Relaxed structures: Fm-3m DyH2(111) on P63mc AlN(0001)A

3 cells of DyH2(111) on 4 of AlN(0001)A, with [11-2] along [11-20]; the film is strained by −2.0% and −2.0% in the plane and +0.8% along its normal. The learned potential PET-MAD placed the film on the substrate, for up to three pairs of terminations. DFT then relaxed up to 6 Å on each side of the interface, with the rest of the substrate held and the rest of the film rigid, and the same atoms of each slab alone.

The interface (36 Al, 12 Dy, 24 H and 36 N atoms), relaxed in r2SCAN+rVV10:
108
Lattice="6.2031 0 0 -3.1016 5.3721 0 0 0 48" pbc="T T F"
Al -1.546 2.681 7.044
N 4.655 1.018 7.887
N -0.107 3.517 7.888
N 3.211 3.513 7.89
N 1.551 0.893 8.126
Al 1.553 4.474 8.29
Al 0.09 1.737 8.646
Al 3.015 1.736 8.646
Al -1.551 4.574 8.645
N 1.552 4.478 10.305
N -0.014 1.797 10.509
N 3.109 1.798 10.51
N -1.55 4.465 10.507
Al 4.65 0.883 11.045
Al 0.013 3.588 11.044
Al 3.09 3.588 11.045
Al 1.548 0.896 11.061
N 1.551 0.895 12.939
N 4.652 0.895 12.939
N 0 3.581 12.939
N 3.102 3.581 12.939
Al 0 1.791 13.527
Al 3.102 1.791 13.527
Al -1.551 4.477 13.527
Al 1.551 4.477 13.527
N 0 1.791 15.425
N 3.102 1.791 15.425
N -1.551 4.477 15.425
N 1.551 4.477 15.425
Al 1.551 0.895 16.013
Al 4.652 0.895 16.013
Al 0 3.581 16.013
Al 3.102 3.581 16.013
N 1.551 0.895 17.911
N 4.652 0.895 17.911
N 0 3.581 17.911
N 3.102 3.581 17.911
Al 0 1.791 18.499
Al 3.102 1.791 18.499
Al -1.551 4.477 18.499
Al 1.551 4.477 18.499
N 0 1.791 20.397
N 3.102 1.791 20.397
N -1.551 4.477 20.397
N 1.551 4.477 20.397
Al 1.551 0.895 20.985
Al 4.652 0.895 20.985
Al 0 3.581 20.985
Al 3.102 3.581 20.985
N 1.551 0.895 22.883
N 4.652 0.895 22.883
N 0 3.581 22.883
N 3.102 3.581 22.883
Al -0.003 1.79 23.472
Al 3.102 1.794 23.472
Al -1.548 4.474 23.473
Al 1.551 4.476 23.464
N 1.552 4.476 25.345
N -0.006 1.78 25.375
N 3.097 1.803 25.375
N -1.536 4.475 25.377
Al 1.553 0.895 25.921
Al 4.636 0.872 25.967
Al 0.031 3.577 25.97
Al 3.092 3.608 25.972
N 4.608 0.909 27.843
N 0.013 3.532 27.85
N 1.554 0.895 27.858
N 3.141 3.613 27.851
Al -0.037 1.755 28.306
Al 3.095 1.838 28.316
Al -1.5 4.46 28.31
Dy 1.55 4.482 29.312
H -0.322 1.162 29.976
H 2.693 2.404 29.984
H -0.832 4.505 29.982
Dy 1.556 0.889 31.044
Dy 4.64 2.687 31.108
H 3.626 0.882 31.701
H 0.501 2.666 31.711
H 3.594 4.475 31.694
H 1.54 0.885 33.194
H 4.644 2.673 33.221
H 1.543 4.467 33.337
Dy 3.612 0.852 33.966
Dy 0.535 2.7 33.965
Dy 3.58 4.475 33.965
H 5.674 0.894 34.746
H 2.585 2.673 34.749
H -0.533 4.458 34.749
H 3.61 0.884 36.188
H 0.508 2.675 36.188
H 3.61 4.465 36.188
Dy 5.676 0.884 36.962
Dy 2.575 2.675 36.962
Dy -0.527 4.466 36.962
H 1.541 0.885 37.767
H 4.643 2.676 37.767
H 1.541 4.466 37.767
H 5.677 0.882 39.237
H 2.575 2.673 39.237
H -0.526 4.464 39.237
Dy 1.544 0.883 39.959
Dy 4.646 2.674 39.959
Dy 1.544 4.464 39.959
H 3.609 0.886 40.918
H 0.507 2.677 40.918
H 3.609 4.468 40.918

The strained slab of Fm-3m DyH2(111) alone (12 Dy and 24 H atoms), relaxed in r2SCAN+rVV10:
36
Lattice="6.2031 0 0 -3.1016 5.3721 0 0 0 24" pbc="T T F"
H 5.686 0.889 6.611
H 2.584 2.68 6.611
H -0.517 4.47 6.611
Dy 1.551 0.889 7.583
Dy 4.652 2.68 7.583
Dy 1.551 4.471 7.583
H 3.618 0.888 8.253
H 0.516 2.679 8.253
H 3.618 4.47 8.253
H 1.548 0.883 9.727
H 4.649 2.674 9.727
H 1.548 4.464 9.727
Dy 3.615 0.882 10.511
Dy 0.514 2.673 10.511
Dy 3.615 4.464 10.511
H 5.684 0.884 11.299
H 2.582 2.675 11.299
H -0.519 4.466 11.299
H 3.618 0.884 12.734
H 0.516 2.675 12.734
H 3.618 4.466 12.734
Dy 5.685 0.884 13.508
Dy 2.583 2.675 13.508
Dy -0.519 4.466 13.508
H 1.549 0.885 14.313
H 4.651 2.676 14.313
H 1.549 4.466 14.313
H 5.685 0.883 15.783
H 2.583 2.673 15.783
H -0.518 4.464 15.783
Dy 1.552 0.883 16.505
Dy 4.654 2.674 16.505
Dy 1.552 4.465 16.505
H 3.617 0.887 17.464
H 0.516 2.677 17.464
H 3.617 4.468 17.464

The interface (36 Al, 12 Dy, 24 H and 36 N atoms), relaxed in r2SCAN+rVV10:
108
Lattice="6.2031 0 0 -3.1016 5.3721 0 0 0 48" pbc="T T F"
N 3.122 3.594 7.248
N 1.55 0.866 7.251
N -0.026 3.592 7.251
Al -1.552 4.475 7.698
Al 0.213 1.912 7.784
Al 2.885 1.915 7.783
Al 1.548 4.227 7.783
N -0.023 1.776 9.638
N 3.123 1.777 9.637
N 1.55 4.501 9.637
N -1.551 4.476 9.666
Al 1.55 0.866 10.212
Al 4.651 0.894 10.238
Al -0.026 3.595 10.212
Al 3.126 3.595 10.212
N 1.551 0.895 12.109
N 4.652 0.895 12.109
N 0 3.581 12.109
N 3.102 3.581 12.109
Al 0 1.791 12.698
Al 3.102 1.791 12.698
Al -1.551 4.477 12.698
Al 1.551 4.477 12.698
N 0 1.791 14.595
N 3.102 1.791 14.595
N -1.551 4.477 14.595
N 1.551 4.477 14.595
Al 1.551 0.895 15.184
Al 4.652 0.895 15.184
Al 0 3.581 15.184
Al 3.102 3.581 15.184
N 1.551 0.895 17.081
N 4.652 0.895 17.081
N 0 3.581 17.081
N 3.102 3.581 17.081
Al 0 1.791 17.669
Al 3.102 1.791 17.669
Al -1.551 4.477 17.669
Al 1.551 4.477 17.669
N 0 1.791 19.567
N 3.102 1.791 19.567
N -1.551 4.477 19.567
N 1.551 4.477 19.567
Al 1.551 0.895 20.155
Al 4.652 0.895 20.155
Al 0 3.581 20.155
Al 3.102 3.581 20.155
N 1.551 0.895 22.053
N 4.652 0.895 22.053
N 0 3.581 22.053
N 3.102 3.581 22.053
Al 0 1.791 22.641
Al 3.102 1.791 22.641
Al -1.551 4.477 22.641
Al 1.551 4.477 22.641
N 0.002 1.791 24.538
N 3.098 1.789 24.55
N -1.546 4.472 24.55
N 1.555 4.482 24.55
Al 1.541 0.893 25.125
Al 4.658 0.906 25.125
Al 0.009 3.573 25.125
Al 3.103 3.581 25.109
N 1.537 0.879 27.029
N 4.653 0.919 27.03
N 0.025 3.574 27.029
N 3.104 3.58 27.028
Al 3.081 1.783 27.555
Al -1.531 4.457 27.554
Al 1.561 4.502 27.554
Al 0.006 1.792 27.731
H 2.878 1.789 29.235
H -1.443 4.266 29.228
H 1.676 4.679 29.227
N 0.016 1.796 29.554
Dy 0.977 0.168 30.83
Dy 4.336 1.793 30.831
Dy 0.962 3.428 30.83
H 3.13 0.003 31.378
H 3.128 3.593 31.374
H 0.021 1.792 31.843
H 1.061 0.01 33.028
H 4.168 1.796 33.03
H 1.058 3.583 33.026
Dy 3.131 0.004 33.739
Dy 3.127 3.588 33.732
Dy 0.028 1.796 33.857
H 2.115 1.797 34.578
H -1.016 3.603 34.578
H 2.086 5.361 34.578
H 3.132 0.008 36.019
H 0.03 1.799 36.019
H 3.132 3.59 36.019
Dy 5.199 0.008 36.794
Dy 2.097 1.799 36.794
Dy -1.004 3.59 36.794
H 1.064 0.009 37.598
H 4.165 1.8 37.598
H 1.064 3.59 37.598
H 5.199 0.007 39.069
H 2.098 1.797 39.069
H -1.004 3.588 39.069
Dy 1.067 0.007 39.79
Dy 4.168 1.798 39.79
Dy 1.067 3.588 39.79
H 3.132 0.011 40.749
H 0.03 1.801 40.749
H 3.132 3.592 40.749
